Relaxed surfaces of ZnTiO3 (R-3)

Miller indices refer to the conventional cell with roughly a = 5.1 Å, c = 13.9 Å. A slab's termination, or an adsorbate's site, needn't be the most stable one. Unless it was free, the lattice is the bulk crystal's, which may come from another functional.

A (0001) slab with NH3 added as an adsorbate (H3NO12Ti4Zn4), relaxed in HSE06+D4 with the first 11 atoms held:
24
Lattice="5.0711 0 0 -2.5355 4.3917 0 0 0 23.1943" pbc="T T F"
Zn 0 0 6.703
O 1.852 0.047 6.937
O 4.105 1.581 6.937
O 1.65 2.764 6.937
Ti 0 2.928 7.755
Ti 2.536 1.464 8.249
O 0.859 1.599 9.115
O -1.58 2.849 9.115
O 0.721 4.336 9.115
Zn 0 0 10.019
Zn 0 2.928 10.675
O 1.6 0.096 11.571
O 4.209 1.305 11.573
O 1.829 2.982 11.57
Ti 2.541 1.485 12.436
Ti 0.026 0.014 12.883
O 0.994 1.347 13.705
O 3.242 2.904 13.681
O 3.477 0.182 13.81
Zn 0.034 2.952 14.193
H 3.986 1.269 15.419
N -0.592 1.973 15.985
H 0.112 1.507 16.539
H -1.264 2.424 16.59
